Relaxed surfaces of AuZnCs (R-3m)

Miller indices refer to the conventional cell with roughly a = 4.5 Å, c = 35.7 Å. A slab's termination, or an adsorbate's site, needn't be the most stable one. Unless it was free, the lattice is the bulk crystal's, which may come from another functional.

A (01-12) slab (8 Au, 8 Cs and 8 Zn atoms), relaxed in r2SCAN with the first 10 atoms held:
24
Lattice="4.5408 0 0 0 11.9279 0 0 0 30.4473" pbc="T T F"
Cs 0 6.818 12.544
Au 2.27 4.235 13.306
Au 0 10.199 13.306
Cs 0 1.653 14.067
Zn 2.27 9.913 14.585
Zn 0 9.621 15.863
Cs 2.27 5.954 16.38
Au 0 3.371 17.142
Au 2.27 9.335 17.142
Cs 2.27 0.789 17.904
Cs 2.27 8.702 8.183
Zn 0 0.242 8.671
Au 0 6.136 9.078
Cs 2.27 3.429 9.602
Au 2.27 11.775 9.723
Zn 0 11.016 10.913
Zn 2.27 10.621 12.072
Zn 0 8.914 18.375
Zn 2.27 8.518 19.534
Au 0 7.759 20.724
Cs 0 4.178 20.845
Au 2.27 1.47 21.369
Zn 2.27 7.365 21.777
Cs 0 10.832 22.264

A (0001) slab (4 Au, 4 Cs and 4 Zn atoms), relaxed in r2SCAN with the first 8 atoms held:
12
Lattice="4.5408 0 0 0 7.8649 0 0 0 28.0162" pbc="T T F"
Cs 0 2.622 12.894
Cs 2.27 6.554 12.894
Zn 0 0 16.358
Zn 2.27 1.311 16.362
Au 0 2.622 16.36
Zn 2.27 3.932 16.358
Zn 0 5.243 16.362
Au 2.27 6.554 16.36
Cs 0 1.105 9.036
Au 2.27 3.53 10.342
Au 0 5.312 10.442
Cs 0 3.391 19.558

A (11-20) slab (10 Au, 10 Cs and 10 Zn atoms), relaxed in r2SCAN:
30
Lattice="7.8649 0 0 2.6216 11.6362 0 0 0 25.4616" pbc="T T F"
Cs 7.893 3.362 7.321
Cs 2.593 8.274 7.321
Au 5.243 5.818 7.47
Au 0 0 8.34
Zn 2.594 0.011 8.262
Zn 7.892 11.625 8.262
Au 1.311 5.818 9.891
Cs 4.142 3.597 10.023
Cs 6.345 8.039 10.023
Au 3.932 0 10.495
Zn 6.534 0.02 10.536
Zn 3.952 11.616 10.536
Au 0 0 12.731
Zn 5.229 0.002 12.731
Cs 8.134 3.595 12.731
Au 5.243 5.818 12.731
Cs 2.352 8.041 12.731
Zn 5.257 11.634 12.731
Zn 6.534 0.02 14.926
Zn 3.952 11.616 14.926
Au 3.932 0 14.967
Cs 4.142 3.597 15.439
Cs 6.345 8.039 15.439
Au 1.311 5.818 15.571
Au 0 0 17.122
Zn 2.594 0.011 17.199
Zn 7.892 11.625 17.199
Au 5.243 5.818 17.992
Cs 7.893 3.362 18.141
Cs 2.593 8.274 18.141

A (01-15) slab (20 Au, 20 Cs and 20 Zn atoms), relaxed in r2SCAN with the first 34 atoms held:
60
Lattice="9.0816 0 0 2.2704 13.3551 0 0 0 33.5116" pbc="T T F"
Zn 2.27 10.784 12.76
Zn 6.811 10.784 12.76
Cs 2.27 1.09 13.317
Cs 6.811 1.09 13.317
Au 4.541 3.783 13.329
Au 9.082 3.783 13.329
Cs 2.27 6.475 13.342
Cs 6.811 6.475 13.342
Zn 4.541 10.137 13.899
Zn 9.082 10.137 13.899
Au 2.27 9.495 15.043
Au 6.811 9.495 15.043
Zn 4.541 8.854 16.186
Zn 9.082 8.854 16.186
Cs 2.27 12.515 16.744
Cs 6.811 12.515 16.744
Au 2.27 1.853 16.756
Au 6.811 1.853 16.756
Cs 4.541 4.545 16.768
Cs 9.082 4.545 16.768
Zn 2.27 8.207 17.326
Zn 6.811 8.207 17.326
Au 4.541 7.565 18.469
Au 9.082 7.565 18.469
Zn 2.27 6.924 19.612
Zn 6.811 6.924 19.612
Cs 2.27 2.616 20.194
Cs 6.811 2.616 20.194
Cs 4.541 10.586 20.17
Cs 9.082 10.586 20.17
Au 2.27 13.278 20.182
Au 6.811 13.278 20.182
Zn 4.541 6.277 20.752
Zn 9.082 6.277 20.752
Cs 5.706 9.338 9.045
Au 9.076 0.835 9.497
Cs 5.575 3.113 9.623
Cs 10.209 8.495 9.613
Zn 9.111 13.004 9.728
Au 7.226 6.282 9.841
Zn 2.392 0.104 9.899
Cs 1.158 4.116 9.919
Au 4.239 6.34 10.263
Zn 2.305 11.916 10.563
Zn 6.853 12.439 10.675
Au 9.045 11.249 11.591
Au 4.589 11.412 11.608
Au 2.222 5.649 21.903
Au 6.848 5.812 21.921
Zn 9.04 4.622 22.837
Zn 4.506 5.144 22.949
Au 2.572 10.721 23.249
Zn 2.149 3.602 23.613
Cs 5.653 12.945 23.593
Au 8.666 10.779 23.67
Zn 6.782 4.057 23.784
Cs 8.048 0.592 23.888
Cs 5.683 8.566 23.899
Au 4.546 2.87 24.014
Cs 10.186 7.723 24.467

A (0001) slab (6 Au, 6 Cs and 6 Zn atoms), relaxed in r2SCAN with the first 12 atoms held:
18
Lattice="7.8649 0 0 3.9324 6.8112 0 0 0 28.0162" pbc="T T F"
Cs 2.622 0 12.894
Cs 6.554 2.27 12.894
Cs 2.622 4.541 12.894
Zn 0 0 16.358
Au 2.622 0 16.36
Zn 5.243 0 16.362
Zn 1.311 2.27 16.362
Zn 3.932 2.27 16.358
Au 6.554 2.27 16.36
Au 2.622 4.541 16.36
Zn 5.243 4.541 16.362
Zn 7.865 4.541 16.358
Cs 3.926 2.265 8.759
Cs 3.931 6.803 8.759
Au 8.689 3.094 10.232
Au 6.2 4.532 10.232
Au 8.69 5.969 10.223
Cs 6.542 2.25 19.58
